Relaxed point defects in AlIn3O6 (Ia-3)

Each is one defect in a periodic cell, named by the atoms that it adds and removes. Nearby atoms may have rearranged, and its site needn't be the most stable one. Unless it was free, the lattice is the bulk crystal's, which may come from another functional.

O in place of one Al atom (Al7In24O49, charge -3), loosely relaxed in r2SCAN:
80
Lattice="0 0 -9.8441 0 9.8441 0 9.8441 0 0" pbc="T T T"
In 7.354 0.393 -9.84
In 2.474 4.604 -9.821
In 4.992 2.537 -9.556
In 9.834 7.421 -9.484
O 4.001 0.741 -9.314
O 8.638 1.664 -8.729
O 6.65 3.77 -8.71
O 6.158 6.626 -8.675
O 8.222 8.69 -8.671
O 1.541 6.085 -8.644
O 3.668 7.99 -8.648
O 3.891 3.959 -8.501
O 0.972 3.292 -8.424
O 6.2 1.276 -8.166
O 8.627 6.157 -8.195
O 1.228 8.746 -8.229
In 4.598 0.008 -7.462
O 1.121 2.128 -7.463
In 9.523 0.11 -7.419
Al 7.354 2.5 -7.413
In 5.31 4.963 -7.426
Al 2.481 7.392 -7.378
Al 7.386 7.413 -7.393
In 0.26 5.014 -7.22
O 8.505 3.736 -6.654
O 6.122 8.654 -6.644
O 3.695 6.025 -6.538
O 8.075 1.257 -6.195
O 6.022 3.339 -6.156
O 1.238 6.762 -6.166
O 3.315 8.583 -6.151
O 6.561 6.14 -6.125
O 8.574 8.122 -6.148
O 3.945 1.349 -5.995
O 0.582 0.253 -5.566
O 0.863 4.239 -5.378
In 0.017 2.351 -5.331
In 4.94 7.398 -5.316
In 7.418 4.551 -4.968
In 7.416 9.506 -4.982
In 2.54 0.324 -4.881
In 2.464 5.36 -4.878
In 4.953 2.444 -4.575
In 0.099 7.576 -4.624
O 3.322 3.735 -3.811
O 8.221 6.133 -3.777
O 6.15 8.211 -3.75
O 6.601 1.186 -3.749
O 8.633 3.193 -3.748
O 3.794 6.586 -3.718
O 1.289 1.789 -3.613
O 1.794 8.66 -3.618
O 6.153 3.749 -3.302
O 8.686 8.68 -3.281
O 3.765 1.215 -3.175
O 1.227 6.218 -3.233
In 9.538 4.908 -2.607
In 0.419 0.089 -2.518
Al 7.422 2.462 -2.508
In 4.588 4.927 -2.49
Al 7.434 7.394 -2.509
In 5.306 0.025 -2.424
Al 2.523 2.487 -2.446
Al 2.495 7.393 -2.44
O 8.671 1.187 -1.691
O 6.148 6.127 -1.68
O 3.76 8.598 -1.697
O 1.209 3.821 -1.548
O 6.201 1.729 -1.26
O 3.743 3.305 -1.293
O 8.238 3.761 -1.254
O 3.277 6.126 -1.207
O 8.68 6.602 -1.235
O 1.175 8.217 -1.195
O 6.601 8.659 -1.202
O 1.639 1.263 -1.093
In 9.821 2.488 -0.38
In 4.93 7.386 -0.368
In 7.429 5.313 -0.044
In 2.466 9.436 -0.042

O in place of one Al atom (Al7In24O49, charge -5), loosely relaxed in r2SCAN:
80
Lattice="0 0 -9.8441 0 9.8441 0 9.8441 0 0" pbc="T T T"
In 4.954 2.54 -9.598
In 0.025 7.43 -9.481
O 3.672 1.019 -9.043
O 0.806 3.784 -8.902
O 8.747 1.633 -8.721
O 6.658 3.724 -8.718
O 6.172 6.586 -8.679
O 3.729 8.11 -8.659
O 8.24 8.668 -8.665
O 3.921 4.085 -8.623
O 1.662 6.256 -8.623
O 6.202 1.235 -8.301
O 8.642 6.149 -8.186
O 1.222 8.776 -8.221
In 4.625 0.017 -7.48
Al 7.384 2.459 -7.484
In 5.299 4.957 -7.423
Al 2.463 7.443 -7.405
Al 7.382 7.391 -7.409
In 9.525 0.033 -7.263
In 0.312 4.997 -7.288
O 1.216 1.354 -6.667
O 8.531 3.694 -6.688
O 6.126 8.637 -6.66
O 3.708 6.07 -6.544
O 7.977 1.221 -6.273
O 6.022 3.33 -6.188
O 8.555 8.03 -6.164
O 3.261 8.617 -6.183
O 6.545 6.126 -6.124
O 1.235 6.807 -6.142
O 4.092 1.266 -5.928
O 0.853 4.266 -5.407
In 9.806 2.342 -5.308
In 4.927 7.457 -5.332
In 2.372 0.423 -5.095
In 7.43 4.532 -5.019
In 2.446 5.419 -4.892
In 7.546 9.493 -4.897
O 9.74 0.019 -4.831
In 4.993 2.434 -4.555
In 0.08 7.604 -4.57
O 3.379 3.793 -3.898
O 8.619 3.177 -3.773
O 8.191 6.066 -3.763
O 6.162 8.211 -3.751
O 6.66 1.18 -3.731
O 1.388 1.824 -3.736
O 3.818 6.624 -3.721
O 1.92 8.723 -3.655
O 6.17 3.747 -3.306
O 3.819 1.272 -3.152
O 1.23 6.278 -3.237
O 8.659 8.494 -3.033
In 0.409 0.102 -2.659
In 9.557 4.889 -2.646
In 5.324 0.012 -2.473
Al 2.544 2.513 -2.522
Al 7.428 2.458 -2.506
In 4.596 4.945 -2.522
Al 2.515 7.463 -2.456
Al 7.431 7.323 -2.44
O 1.264 3.784 -1.801
O 8.685 1.189 -1.726
O 6.16 6.102 -1.655
O 3.792 8.651 -1.646
O 6.195 1.697 -1.256
O 3.744 3.346 -1.338
O 8.227 3.729 -1.297
O 1.637 1.259 -1.204
O 3.283 6.169 -1.241
O 8.714 6.511 -1.184
O 1.212 8.234 -1.204
O 6.577 8.638 -1.161
In 0.025 2.497 -0.437
In 4.938 7.369 -0.354
In 2.399 4.669 -0.053
In 2.465 9.502 -0.057
In 7.45 0.379 -0.029
In 7.49 5.251 -0.006

O in place of one Al atom (Al7In24O49, charge -2, atomic moments summing to 0.8 μB), loosely relaxed in r2SCAN:
80
Lattice="0 0 -9.8441 0 9.8441 0 9.8441 0 0" pbc="T T T"
In 7.388 0.399 -9.843
In 4.976 2.535 -9.539
In 9.838 7.401 -9.494
O 3.821 0.879 -9.129
O 8.781 1.627 -8.69
O 6.659 3.747 -8.679
O 6.141 6.609 -8.669
O 3.672 8.015 -8.657
O 8.186 8.647 -8.687
O 1.537 6.074 -8.648
O 1.048 3.347 -8.485
O 3.883 3.999 -8.525
O 6.24 1.247 -8.202
O 8.614 6.148 -8.188
O 1.205 8.706 -8.232
O 1.349 2.263 -7.762
In 4.613 0.011 -7.443
Al 7.354 2.493 -7.387
In 5.298 4.959 -7.416
Al 2.483 7.4 -7.37
Al 7.365 7.392 -7.394
In 9.443 9.816 -7.381
In 0.256 5.06 -7.194
O 8.55 3.706 -6.625
O 6.129 8.646 -6.629
O 3.695 6.038 -6.538
O 8.063 1.234 -6.173
O 6.034 3.336 -6.151
O 6.564 6.136 -6.116
O 1.228 6.745 -6.141
O 8.59 8.13 -6.137
O 3.311 8.59 -6.149
O 3.953 1.369 -5.99
O 0.698 0.458 -5.743
O 1.063 4.078 -5.572
In 4.928 7.392 -5.312
In 9.822 2.353 -5.243
In 7.403 4.552 -4.959
In 7.385 9.497 -4.96
In 2.56 0.326 -4.869
In 2.472 5.342 -4.879
In 4.947 2.454 -4.566
In 0.061 7.5 -4.579
O 3.325 3.729 -3.795
O 8.22 6.142 -3.779
O 6.595 1.198 -3.735
O 8.634 3.238 -3.718
O 3.783 6.597 -3.717
O 6.134 8.207 -3.736
O 1.752 8.645 -3.664
O 1.259 1.763 -3.575
O 6.152 3.754 -3.294
O 8.674 8.689 -3.282
O 3.752 1.207 -3.177
O 1.216 6.178 -3.246
In 0.418 0.055 -2.494
Al 7.391 2.466 -2.497
In 4.585 4.929 -2.493
In 9.504 4.935 -2.536
Al 2.492 7.403 -2.454
Al 7.41 7.398 -2.495
In 5.309 0.024 -2.427
Al 2.531 2.467 -2.447
O 8.635 1.176 -1.699
O 6.139 6.127 -1.673
O 3.748 8.638 -1.68
O 1.188 3.835 -1.536
O 3.73 3.303 -1.29
O 6.17 1.717 -1.237
O 8.21 3.75 -1.227
O 3.282 6.16 -1.234
O 8.666 6.589 -1.233
O 1.173 8.209 -1.213
O 6.597 8.661 -1.192
O 1.632 1.246 -1.092
In 9.815 2.461 -0.452
In 4.932 7.394 -0.37
In 2.493 4.654 -0.03
In 7.404 5.306 -0.024
In 2.467 9.44 -0.02

O in place of one Al atom (Al7In24O49, charge -4, atomic moments summing to 0.9 μB), loosely relaxed in r2SCAN:
80
Lattice="0 0 -9.8441 0 9.8441 0 9.8441 0 0" pbc="T T T"
In 4.952 2.54 -9.585
In 0.022 7.426 -9.486
O 3.651 1.034 -9.017
O 0.867 3.708 -8.85
O 8.76 1.613 -8.704
O 6.671 3.73 -8.715
O 6.16 6.594 -8.684
O 3.721 8.114 -8.655
O 8.207 8.651 -8.683
O 3.932 4.09 -8.626
O 1.648 6.252 -8.636
O 6.208 1.236 -8.288
O 8.636 6.142 -8.202
O 1.207 8.784 -8.219
In 4.612 0.022 -7.473
Al 7.378 2.472 -7.469
In 5.302 4.956 -7.428
Al 2.461 7.44 -7.405
Al 7.366 7.381 -7.417
In 0.313 4.986 -7.31
In 9.458 9.828 -7.308
O 8.536 3.695 -6.665
O 6.117 8.644 -6.654
O 1.182 1.251 -6.552
O 3.707 6.068 -6.547
O 8 1.23 -6.252
O 6.03 3.336 -6.182
O 1.234 6.785 -6.156
O 8.54 8.04 -6.168
O 3.262 8.616 -6.167
O 6.544 6.132 -6.131
O 4.075 1.291 -5.934
O 0.925 4.209 -5.474
In 9.778 2.376 -5.266
In 4.919 7.441 -5.332
O 0.063 0.019 -5.017
In 2.477 0.388 -4.963
In 7.419 4.555 -5.008
In 2.46 5.399 -4.896
In 7.485 9.492 -4.946
In 4.994 2.45 -4.556
In 0.091 7.564 -4.603
O 3.373 3.777 -3.88
O 8.211 6.103 -3.778
O 6.156 8.214 -3.759
O 6.66 1.188 -3.738
O 1.357 1.806 -3.711
O 8.615 3.214 -3.749
O 3.81 6.616 -3.717
O 1.891 8.698 -3.625
O 6.168 3.756 -3.301
O 3.797 1.248 -3.174
O 1.229 6.26 -3.245
O 8.673 8.582 -3.171
In 0.43 0.099 -2.615
In 9.545 4.918 -2.611
In 5.328 0.019 -2.472
Al 2.53 2.521 -2.508
Al 7.423 2.471 -2.497
In 4.592 4.943 -2.507
Al 7.434 7.365 -2.476
Al 2.512 7.439 -2.441
O 1.251 3.791 -1.78
O 8.688 1.196 -1.725
O 6.16 6.122 -1.674
O 3.792 8.655 -1.645
O 6.188 1.703 -1.257
O 3.744 3.332 -1.336
O 8.229 3.742 -1.277
O 1.645 1.263 -1.191
O 3.281 6.167 -1.231
O 8.701 6.563 -1.216
O 1.203 8.24 -1.201
O 6.603 8.652 -1.195
In 0.025 2.503 -0.424
In 4.938 7.377 -0.361
In 7.438 0.39 -0.032
In 2.405 4.656 -0.043
In 7.466 5.276 -0.025
In 2.471 9.501 -0.049

O in place of one In atom (Al8In23O49, charge +1, atomic moments summing to 1.7 μB), loosely relaxed in r2SCAN:
80
Lattice="0 0 -9.8441 0 9.8441 0 9.8441 0 0" pbc="T T T"
In 2.487 9.482 -9.739
In 0.015 7.363 -9.533
In 4.854 2.397 -9.44
O 1.613 6.105 -8.676
O 6.117 6.535 -8.66
O 8.193 8.609 -8.693
O 3.2 1.283 -8.618
O 8.574 1.648 -8.635
O 1.143 3.281 -8.641
O 6.542 3.602 -8.629
O 3.629 8.01 -8.634
O 3.693 3.776 -8.228
O 8.634 6.062 -8.24
O 1.148 8.643 -8.194
O 6.134 0.958 -8.077
Al 7.454 7.31 -7.471
O 5.302 0.003 -7.383
In 9.448 0.001 -7.388
Al 2.41 2.498 -7.391
In 0.353 4.92 -7.387
In 5.254 4.922 -7.388
Al 2.408 7.342 -7.384
Al 7.454 2.535 -7.303
O 6.131 8.884 -6.696
O 1.15 1.2 -6.58
O 8.633 3.782 -6.533
O 3.693 6.066 -6.543
O 3.195 8.557 -6.156
O 8.193 1.235 -6.082
O 3.629 1.832 -6.138
O 6.115 3.309 -6.113
O 1.614 3.737 -6.096
O 6.541 6.243 -6.145
O 1.141 6.558 -6.133
O 8.574 8.197 -6.139
In 4.853 7.446 -5.334
In 0.015 2.482 -5.241
In 2.488 0.362 -5.034
In 7.356 4.622 -4.907
In 2.449 5.285 -4.903
In 7.44 9.545 -4.849
In 4.932 2.47 -4.571
In 0.001 7.398 -4.574
O 6.098 8.237 -3.806
O 1.693 8.645 -3.781
O 6.581 1.234 -3.689
O 1.215 1.63 -3.717
O 8.651 3.301 -3.713
O 3.276 3.715 -3.738
O 8.191 6.149 -3.749
O 3.745 6.594 -3.715
O 3.73 1.166 -3.335
O 6.126 3.746 -3.267
O 1.202 6.125 -3.271
O 8.668 8.666 -3.264
In 5.266 0 -2.464
Al 2.478 2.451 -2.472
Al 7.389 2.479 -2.455
In 4.555 4.922 -2.462
In 9.495 4.923 -2.464
Al 2.478 7.393 -2.457
Al 7.39 7.365 -2.474
In 0.429 9.843 -2.464
O 8.669 1.178 -1.666
O 1.202 3.719 -1.66
O 6.128 6.097 -1.664
O 3.731 8.679 -1.59
O 3.745 3.25 -1.214
O 8.192 3.696 -1.183
O 3.275 6.13 -1.191
O 8.652 6.546 -1.216
O 1.216 8.211 -1.214
O 6.582 8.61 -1.241
O 1.691 1.199 -1.149
O 6.099 1.608 -1.124
In 0.001 2.447 -0.356
In 4.934 7.372 -0.359
In 7.44 0.3 -0.082
In 2.449 4.558 -0.026
In 7.357 5.223 -0.023

O in place of one In atom (Al8In23O49, charge -1), loosely relaxed in r2SCAN:
80
Lattice="0 0 -9.8441 0 9.8441 0 9.8441 0 0" pbc="T T T"
In 2.455 4.546 -9.837
In 2.534 9.475 -9.709
In 0.036 7.353 -9.507
In 4.826 2.347 -9.409
O 3.202 1.28 -8.659
O 1.591 6.082 -8.665
O 3.607 7.953 -8.713
O 8.204 8.606 -8.686
O 8.602 1.64 -8.628
O 1.153 3.269 -8.622
O 6.541 3.591 -8.629
O 6.129 6.52 -8.648
O 3.708 3.775 -8.208
O 8.627 6.065 -8.214
O 1.149 8.64 -8.174
O 6.213 0.989 -8.067
Al 7.433 7.329 -7.454
Al 2.479 2.428 -7.369
In 0.36 4.912 -7.375
In 5.262 4.915 -7.373
Al 2.478 7.398 -7.382
O 5.365 9.82 -7.402
In 9.467 9.838 -7.375
Al 7.434 2.501 -7.298
O 6.201 8.841 -6.692
O 1.152 1.19 -6.578
O 8.627 3.764 -6.532
O 3.706 6.05 -6.539
O 8.204 1.222 -6.066
O 6.127 3.31 -6.101
O 1.596 3.743 -6.083
O 6.54 6.239 -6.119
O 1.151 6.558 -6.127
O 8.598 8.191 -6.124
O 3.204 8.551 -6.099
O 3.615 1.867 -6.043
In 4.823 7.481 -5.341
In 0.036 2.474 -5.243
In 2.535 0.351 -5.043
In 7.357 4.61 -4.902
In 2.455 5.282 -4.91
In 7.427 9.528 -4.852
In 4.889 2.473 -4.567
In 0.023 7.404 -4.568
O 6.1 8.218 -3.787
O 6.573 1.223 -3.689
O 1.211 1.624 -3.716
O 8.649 3.289 -3.707
O 3.243 3.73 -3.693
O 8.191 6.14 -3.736
O 3.745 6.581 -3.713
O 1.668 8.649 -3.747
O 3.726 1.176 -3.265
O 6.117 3.736 -3.257
O 1.193 6.115 -3.265
O 8.656 8.656 -3.251
Al 2.471 2.434 -2.452
In 4.539 4.915 -2.452
In 9.493 4.914 -2.454
Al 2.471 7.393 -2.452
Al 7.379 7.363 -2.463
In 0.429 9.836 -2.453
In 5.259 9.837 -2.453
Al 7.379 2.466 -2.444
O 8.656 1.174 -1.656
O 1.194 3.714 -1.642
O 6.12 6.093 -1.648
O 3.728 8.652 -1.641
O 1.668 1.179 -1.161
O 3.745 3.249 -1.191
O 8.191 3.689 -1.172
O 3.244 6.097 -1.212
O 8.649 6.54 -1.201
O 1.212 8.201 -1.191
O 6.574 8.604 -1.22
O 6.101 1.61 -1.122
In 0.026 2.425 -0.339
In 4.889 7.355 -0.338
In 7.429 0.301 -0.056
In 7.359 5.219 -0.002

O in place of one In atom (Al8In23O49, charge -3), loosely relaxed in r2SCAN:
80
Lattice="0 0 -9.8441 0 9.8441 0 9.8441 0 0" pbc="T T T"
In 7.327 0.372 -9.766
In 2.485 4.551 -9.84
In 2.523 9.486 -9.713
In 0.015 7.38 -9.511
In 4.869 2.323 -9.346
O 3.123 1.312 -8.692
O 6.569 3.743 -8.653
O 1.568 6.08 -8.683
O 6.123 6.513 -8.683
O 3.549 7.94 -8.747
O 8.24 8.618 -8.708
O 8.728 1.65 -8.635
O 1.159 3.306 -8.645
O 6.231 1.24 -8.191
O 3.707 3.784 -8.202
O 8.617 6.099 -8.218
O 1.138 8.636 -8.174
Al 7.377 7.36 -7.452
In 9.462 0 -7.385
Al 2.465 2.443 -7.385
Al 7.362 2.447 -7.389
In 0.318 4.903 -7.398
In 5.273 4.938 -7.381
Al 2.44 7.383 -7.402
O 5.899 8.485 -7.197
O 1.16 1.196 -6.595
O 8.608 3.743 -6.564
O 3.689 6.061 -6.566
O 8.241 1.223 -6.073
O 3.587 1.892 -6.053
O 6.118 3.309 -6.122
O 1.578 3.754 -6.096
O 6.541 6.186 -6.092
O 1.097 6.521 -6.14
O 8.551 8.203 -6.131
O 3.041 8.477 -6.07
O 5.721 9.452 -6.05
In 4.828 7.553 -5.381
In 0.019 2.465 -5.276
In 2.548 0.351 -5.075
In 7.365 4.591 -4.929
In 2.469 5.291 -4.939
In 7.423 9.534 -4.841
In 4.928 2.432 -4.613
In 0.017 7.411 -4.584
O 6.605 1.241 -3.681
O 1.222 1.635 -3.739
O 8.662 3.286 -3.716
O 3.265 3.73 -3.714
O 8.216 6.128 -3.745
O 3.748 6.593 -3.738
O 6.131 8.151 -3.686
O 1.659 8.662 -3.733
O 3.749 1.169 -3.291
O 6.126 3.744 -3.28
O 1.207 6.122 -3.279
O 8.671 8.653 -3.252
In 0.414 0.007 -2.458
Al 2.501 2.436 -2.474
In 4.555 4.92 -2.468
In 9.507 4.913 -2.477
Al 2.481 7.406 -2.466
Al 7.371 7.372 -2.459
In 5.299 9.838 -2.451
Al 7.376 2.459 -2.433
O 1.217 3.721 -1.664
O 6.125 6.104 -1.653
O 3.735 8.665 -1.651
O 8.649 1.169 -1.637
O 1.687 1.185 -1.202
O 6.094 1.656 -1.188
O 3.765 3.251 -1.185
O 8.218 3.702 -1.191
O 3.256 6.107 -1.228
O 8.665 6.545 -1.221
O 1.214 8.208 -1.194
O 6.587 8.63 -1.167
In 0.047 2.422 -0.362
In 4.906 7.391 -0.323
In 7.372 5.248 -0.022

O in place of one In atom (Al8In23O49, charge +2, atomic moments summing to 2.6 μB), loosely relaxed in r2SCAN:
80
Lattice="0 0 -9.8441 0 9.8441 0 9.8441 0 0" pbc="T T T"
In 2.494 9.441 -9.741
In 0.016 7.358 -9.551
In 4.862 2.439 -9.461
O 1.603 6.103 -8.685
O 6.122 6.523 -8.669
O 8.165 8.591 -8.692
O 3.178 1.298 -8.609
O 8.542 1.639 -8.625
O 1.145 3.268 -8.619
O 6.541 3.588 -8.618
O 3.637 8.019 -8.612
O 8.638 6.041 -8.257
O 3.689 3.784 -8.233
O 1.133 8.647 -8.212
O 6.066 0.9 -8.071
Al 7.491 7.26 -7.483
O 5.278 0 -7.39
In 9.431 0 -7.388
Al 2.398 2.526 -7.356
In 0.356 4.92 -7.387
In 5.249 4.923 -7.386
Al 2.396 7.317 -7.414
Al 7.491 2.584 -7.29
O 6.062 8.948 -6.701
O 1.133 1.196 -6.562
O 8.637 3.803 -6.514
O 3.689 6.058 -6.538
O 3.638 1.824 -6.16
O 6.541 6.257 -6.156
O 1.144 6.571 -6.153
O 3.176 8.544 -6.162
O 8.165 1.253 -6.083
O 6.12 3.322 -6.106
O 1.604 3.738 -6.087
O 8.542 8.206 -6.15
In 4.86 7.404 -5.313
In 0.015 2.483 -5.222
In 2.493 0.402 -5.033
In 7.348 4.629 -4.89
In 2.448 5.282 -4.902
In 7.474 9.572 -4.807
In 4.929 2.481 -4.575
In 0.001 7.403 -4.595
O 8.193 6.16 -3.757
O 6.096 8.261 -3.839
O 1.724 8.649 -3.816
O 6.591 1.248 -3.661
O 1.221 1.642 -3.686
O 8.66 3.306 -3.703
O 3.27 3.717 -3.735
O 3.747 6.594 -3.71
O 3.741 1.172 -3.341
O 6.128 3.745 -3.256
O 1.202 6.127 -3.289
O 8.69 8.668 -3.266
In 0.459 -0.001 -2.465
In 5.261 0 -2.464
Al 2.484 2.461 -2.458
Al 7.4 2.488 -2.454
In 4.552 4.921 -2.465
In 9.505 4.922 -2.465
Al 2.483 7.38 -2.471
Al 7.401 7.356 -2.476
O 8.691 1.176 -1.664
O 6.128 6.098 -1.674
O 1.202 3.715 -1.642
O 3.741 8.672 -1.587
O 6.593 8.596 -1.269
O 3.747 3.251 -1.217
O 8.193 3.685 -1.175
O 3.271 6.127 -1.194
O 8.661 6.538 -1.227
O 1.22 8.199 -1.244
O 1.723 1.193 -1.112
O 6.097 1.584 -1.091
In 4.931 7.365 -0.356
In 0.002 2.441 -0.336
In 7.474 0.273 -0.124
In 2.446 4.56 -0.027
In 7.352 5.216 -0.04

O in place of one In atom (Al8In23O49, charge -2, atomic moments summing to 0.9 μB), loosely relaxed in r2SCAN:
80
Lattice="0 0 -9.8441 0 9.8441 0 9.8441 0 0" pbc="T T T"
In 7.358 0.354 -9.806
In 2.475 4.545 -9.832
In 2.524 9.483 -9.719
In 0.02 7.369 -9.51
In 4.852 2.316 -9.344
O 3.142 1.293 -8.677
O 6.568 3.694 -8.656
O 1.584 6.087 -8.674
O 6.118 6.498 -8.681
O 3.58 7.962 -8.733
O 8.206 8.613 -8.689
O 8.701 1.641 -8.639
O 1.156 3.294 -8.637
O 3.706 3.769 -8.197
O 8.624 6.084 -8.224
O 1.14 8.633 -8.17
O 6.239 1.206 -8.129
Al 7.411 7.318 -7.456
In 9.47 0.003 -7.383
Al 2.472 2.43 -7.375
Al 7.4 2.47 -7.363
In 0.34 4.906 -7.395
In 5.27 4.909 -7.383
Al 2.46 7.393 -7.396
O 5.877 8.43 -7.076
O 1.167 1.19 -6.586
O 8.621 3.759 -6.557
O 3.683 6.037 -6.56
O 5.867 9.677 -6.398
O 8.266 1.247 -6.066
O 6.127 3.297 -6.111
O 1.59 3.749 -6.094
O 6.545 6.169 -6.113
O 1.109 6.542 -6.134
O 8.529 8.209 -6.13
O 3.125 8.501 -6.069
O 3.604 1.872 -6.048
In 4.804 7.463 -5.356
In 0.039 2.48 -5.263
In 2.54 0.349 -5.056
In 7.366 4.584 -4.919
In 2.446 5.282 -4.921
In 7.446 9.583 -4.846
In 4.901 2.464 -4.591
In 0.003 7.412 -4.583
O 6.098 8.233 -3.811
O 6.587 1.25 -3.678
O 1.215 1.632 -3.727
O 8.66 3.292 -3.71
O 3.248 3.731 -3.7
O 8.193 6.141 -3.747
O 3.737 6.576 -3.719
O 1.649 8.656 -3.743
O 3.735 1.178 -3.279
O 6.121 3.744 -3.265
O 1.191 6.124 -3.275
O 8.649 8.661 -3.259
In 0.413 0.004 -2.458
In 5.272 0.009 -2.451
Al 2.485 2.434 -2.46
In 9.498 4.918 -2.467
Al 2.467 7.4 -2.458
Al 7.372 7.379 -2.477
Al 7.376 2.465 -2.431
In 4.542 4.907 -2.45
O 1.208 3.722 -1.656
O 6.117 6.12 -1.678
O 3.728 8.658 -1.658
O 8.645 1.169 -1.642
O 1.676 1.182 -1.189
O 3.759 3.244 -1.177
O 8.207 3.699 -1.187
O 3.247 6.102 -1.216
O 8.652 6.552 -1.218
O 1.207 8.207 -1.194
O 6.578 8.63 -1.216
O 6.092 1.639 -1.149
In 0.042 2.425 -0.358
In 4.895 7.378 -0.337
In 7.36 5.239 -0.03

Al in place of one O atom (Al9In24O47, charge +1), loosely relaxed in r2SCAN:
80
Lattice="0 0 -9.8441 0 9.8441 0 9.8441 0 0" pbc="T T T"
In 2.546 9.452 -9.837
In 4.928 2.399 -9.581
In 9.839 7.416 -9.518
O 3.535 7.815 -8.76
O 1.107 3.322 -8.672
O 6.483 3.774 -8.696
O 1.536 6.072 -8.652
O 6.127 6.655 -8.668
O 8.223 8.656 -8.656
O 8.553 1.653 -8.63
O 8.599 6.128 -8.208
O 1.201 8.688 -8.202
O 3.339 1.28 -8.13
In 4.823 9.338 -7.937
O 5.971 1.453 -7.81
O 3.768 3.576 -7.787
In 5.282 5.105 -7.455
In 9.492 0.002 -7.363
Al 2.12 2.546 -7.422
Al 7.444 2.525 -7.355
Al 2.4 7.342 -7.384
Al 7.438 7.389 -7.371
In 0.254 4.984 -7.325
Al 4.657 2.238 -6.906
O 3.682 6.112 -6.559
O 6.215 8.616 -6.584
O 1.219 1.218 -6.501
O 8.572 3.756 -6.522
O 3.38 8.705 -6.251
O 5.979 3.322 -6.154
O 8.225 1.225 -6.08
O 1.53 3.728 -6.076
O 6.575 6.127 -6.104
O 1.186 6.571 -6.126
O 8.7 8.201 -6.134
In 4.906 7.426 -5.29
In 9.811 2.434 -5.181
In 2.608 0.362 -4.948
In 7.306 4.574 -4.883
In 2.468 5.254 -4.915
In 7.39 9.49 -4.92
In 0.028 7.403 -4.568
In 4.844 2.349 -4.355
O 8.204 6.122 -3.762
O 3.747 6.55 -3.753
O 6.123 8.184 -3.752
O 1.708 8.646 -3.798
O 6.598 1.181 -3.681
O 1.22 1.613 -3.68
O 8.617 3.276 -3.698
O 3.211 3.698 -3.642
O 6.091 3.7 -3.259
O 1.206 6.101 -3.291
O 8.677 8.658 -3.3
O 3.67 1.154 -3.042
Al 7.409 2.44 -2.45
In 4.547 4.93 -2.47
In 9.474 4.927 -2.477
Al 2.467 7.378 -2.509
Al 7.422 7.367 -2.517
In 0.408 9.817 -2.456
Al 2.412 2.434 -2.388
In 5.307 9.786 -2.427
O 1.151 3.7 -1.653
O 6.142 6.071 -1.69
O 3.723 8.589 -1.725
O 8.658 1.144 -1.649
O 6.663 8.571 -1.282
O 6.166 1.65 -1.199
O 8.186 3.706 -1.187
O 3.245 6.108 -1.246
O 8.679 6.555 -1.227
O 1.208 8.195 -1.232
O 3.674 3.315 -1.079
O 1.653 1.205 -1.049
In 4.951 7.379 -0.455
In 9.77 2.434 -0.361
In 2.322 4.643 -0.093
In 7.359 0.273 -0.038
In 7.375 5.294 -0.034

Al in place of one O atom (Al9In24O47, charge +3), loosely relaxed in r2SCAN:
80
Lattice="0 0 -9.8441 0 9.8441 0 9.8441 0 0" pbc="T T T"
In 2.439 9.47 -9.841
In 4.945 2.496 -9.631
In 9.828 7.399 -9.502
O 8.608 1.642 -8.651
O 1.136 3.338 -8.71
O 6.502 3.746 -8.666
O 1.616 6.106 -8.653
O 6.121 6.644 -8.666
O 3.667 8.073 -8.699
O 8.197 8.665 -8.645
O 3.336 1.185 -8.442
O 8.613 6.121 -8.206
O 1.203 8.661 -8.186
O 5.958 1.333 -7.958
O 3.812 3.484 -7.826
Al 2.155 2.513 -7.483
In 5.294 5.096 -7.454
In 4.61 9.47 -7.519
Al 7.508 2.495 -7.39
Al 2.402 7.341 -7.375
Al 7.431 7.385 -7.371
In 0.296 4.983 -7.344
In 9.5 9.818 -7.347
Al 4.772 2.252 -6.939
O 3.698 6.112 -6.583
O 6.184 8.602 -6.564
O 1.277 1.194 -6.547
O 8.604 3.749 -6.55
O 6.031 3.251 -6.151
O 8.231 1.212 -6.104
O 1.579 3.708 -6.122
O 6.577 6.102 -6.102
O 1.18 6.563 -6.119
O 8.68 8.194 -6.118
O 3.286 8.637 -6.108
In 9.832 2.454 -5.22
In 4.937 7.351 -5.234
In 2.524 0.341 -4.884
In 7.352 4.566 -4.885
In 2.441 5.26 -4.913
In 7.406 9.485 -4.9
In 0.006 7.383 -4.549
In 4.886 2.379 -4.343
O 6.589 1.179 -3.68
O 1.198 1.621 -3.707
O 8.63 3.272 -3.712
O 3.235 3.694 -3.692
O 8.182 6.131 -3.748
O 3.724 6.558 -3.727
O 6.119 8.184 -3.716
O 1.668 8.633 -3.746
O 1.199 6.099 -3.273
O 8.646 8.655 -3.265
O 6.108 3.715 -3.247
O 3.664 1.144 -3.135
Al 7.408 2.446 -2.462
In 4.546 4.948 -2.483
In 9.454 4.938 -2.48
Al 2.442 7.389 -2.477
Al 7.402 7.371 -2.476
In 0.378 9.819 -2.46
In 5.291 9.773 -2.452
Al 2.397 2.451 -2.433
O 8.655 1.174 -1.676
O 1.149 3.717 -1.691
O 6.129 6.084 -1.673
O 3.708 8.656 -1.632
O 6.134 1.577 -1.166
O 8.164 3.707 -1.185
O 3.256 6.141 -1.217
O 8.66 6.566 -1.211
O 1.178 8.193 -1.209
O 6.584 8.6 -1.184
O 1.64 1.219 -1.107
O 3.669 3.337 -1.134
In 9.788 2.464 -0.398
In 4.92 7.352 -0.427
In 7.476 0.295 -0.084
In 2.3 4.659 -0.138
In 7.38 5.297 -0.026
